Relaxed structures from a DFT study of one Ni atom on free-standing monolayer 1H-WSe2 with O in place of one Se of the upper face

They can include metastable forms and reference structures, such as a clean host or a free molecule. Learned potentials proposed many of the starting structures, and made any amorphous part.

A slab (NiOSe53W27, net moment 2 μB), relaxed in r2SCAN+rVV10:
82
Lattice="14.8463 8.5715 0 -14.8463 8.5715 0 0 0 17" pbc="T T F"
Se -0.003 17.136 6.614
Se -1.648 14.269 6.737
Se 1.643 14.268 6.737
Se -4.953 2.861 6.793
Se 4.947 2.861 6.792
Se -9.899 5.714 6.77
Se -6.6 5.719 6.792
Se -3.296 5.709 6.815
Se -0.003 5.696 6.837
Se 3.291 5.71 6.815
Se 6.595 5.719 6.792
Se 9.894 5.714 6.77
Se -11.554 8.589 6.758
Se -8.26 8.578 6.79
Se -4.951 8.57 6.798
Se -1.651 8.557 6.809
Se 1.646 8.558 6.809
Se 4.946 8.571 6.798
Se 8.254 8.578 6.79
Se 11.548 8.588 6.757
Se -6.599 11.428 6.787
Se -3.298 11.421 6.784
Se -0.003 11.412 6.781
Se 3.293 11.421 6.784
Se 6.594 11.428 6.788
Se -1.635 2.85 6.852
Se 1.63 2.851 6.851
W -0.003 15.286 8.348
W -8.261 6.669 8.449
W 8.256 6.669 8.449
W -13.287 9.441 8.408
W 13.282 9.441 8.408
W -4.943 12.387 8.445
W -1.643 12.391 8.437
W 1.637 12.391 8.437
W 4.937 12.387 8.446
W -3.285 15.245 8.413
W 3.279 15.245 8.414
W -3.317 3.8 8.47
W -0.003 3.826 8.54
W 3.313 3.801 8.47
W 6.603 3.812 8.456
W -4.957 6.669 8.467
W -1.649 6.664 8.49
W 1.644 6.664 8.49
W 4.952 6.669 8.466
W -9.917 9.527 8.454
W -6.607 9.526 8.458
W -3.301 9.528 8.464
W -0.003 9.524 8.467
W 3.296 9.528 8.464
W 6.601 9.526 8.458
W 9.911 9.527 8.454
W 8.238 12.383 8.456
O -0.002 17.026 9.457
Se -6.617 5.717 10.123
Se -3.317 5.714 10.139
Se 3.312 5.714 10.139
Se 6.612 5.717 10.122
Se -11.614 8.56 10.096
Se -8.268 8.571 10.118
Se -4.958 8.579 10.127
Se -1.656 8.584 10.139
Se 1.65 8.584 10.139
Se 4.953 8.579 10.127
Se 8.263 8.571 10.118
Se 11.609 8.56 10.095
Se -9.88 11.421 10.126
Se -6.589 11.436 10.118
Se -3.29 11.449 10.115
Se -0.003 11.448 10.114
Se 3.284 11.449 10.115
Se 6.584 11.436 10.118
Se 9.875 11.42 10.126
Se -4.922 14.299 10.1
Se -1.608 14.339 10.071
Se 1.602 14.34 10.071
Se 4.917 14.299 10.101
Se -1.721 2.894 10.242
Se 1.716 2.894 10.24
Se -0.003 5.734 10.182
Ni -0.003 1.552 10.386

A slab (NiOSe53W27), relaxed in r2SCAN+rVV10:
82
Lattice="14.8463 8.5715 0 -14.8463 8.5715 0 0 0 17" pbc="T T F"
Se -14.648 8.563 6.647
Se -3.25 5.862 6.825
Se 8 8.44 6.803
Se 11.293 8.44 6.823
Se -11.359 8.527 6.785
Se -1.579 2.941 6.875
Se 1.75 2.861 6.862
Se 6.527 5.641 6.909
Se -9.806 5.674 6.882
Se -6.514 5.673 6.915
Se 3.291 5.711 6.909
Se 0.04 5.788 6.876
Se -8.153 8.535 6.893
Se -4.899 8.603 6.926
Se -1.612 8.639 6.927
Se 1.643 8.611 6.913
Se 4.869 8.552 6.918
Se -9.854 11.393 6.888
Se -6.581 11.4 6.91
Se 3.319 11.438 6.903
Se 6.635 11.395 6.913
Se -3.263 11.476 6.926
Se 0.012 11.486 6.911
Se -5.037 14.226 6.903
Se 1.711 14.278 6.853
Se -1.608 14.387 6.913
Se 10.006 11.335 6.984
Ni -0.608 1.309 8.44
W -13.003 9.406 8.43
W 0.107 3.906 8.537
W -11.462 6.668 8.509
W -9.818 9.476 8.546
W 11.858 10.15 8.533
W 0.143 15.384 8.475
W 3.345 3.78 8.553
W -3.182 4.122 8.568
W -8.17 6.637 8.563
W 4.91 6.638 8.586
W 8.133 6.609 8.581
W 11.45 6.611 8.557
W -4.882 6.687 8.586
W -1.611 6.718 8.582
W 1.653 6.7 8.579
W 9.514 9.216 8.567
W -6.559 9.514 8.585
W 3.271 9.547 8.586
W 6.522 9.475 8.583
W -3.26 9.574 8.594
W 0.025 9.589 8.588
W -8.246 12.325 8.579
W 8.294 12.338 8.575
W -4.958 12.363 8.586
W 1.681 12.418 8.562
W 4.988 12.361 8.566
W -1.612 12.469 8.576
O -14.505 8.521 9.491
Se 10.018 11.327 10.146
Se -1.531 2.844 10.199
Se 1.702 2.752 10.161
Se -9.85 5.705 10.21
Se -6.533 5.673 10.237
Se 3.279 5.676 10.241
Se -11.47 8.53 10.211
Se -8.195 8.532 10.239
Se -9.882 11.369 10.232
Se 6.628 11.408 10.238
Se 0.024 11.513 10.244
Se 3.314 11.466 10.243
Se -5.017 14.244 10.248
Se 1.694 14.369 10.189
Se -1.556 14.474 10.17
Se 6.529 5.636 10.258
Se 0.042 5.742 10.256
Se -3.241 5.84 10.336
Se 11.337 8.456 10.268
Se -4.907 8.598 10.254
Se -1.607 8.631 10.253
Se 1.644 8.603 10.259
Se 4.871 8.553 10.255
Se -6.589 11.402 10.259
Se -3.253 11.494 10.25
Se 8.019 8.446 10.353
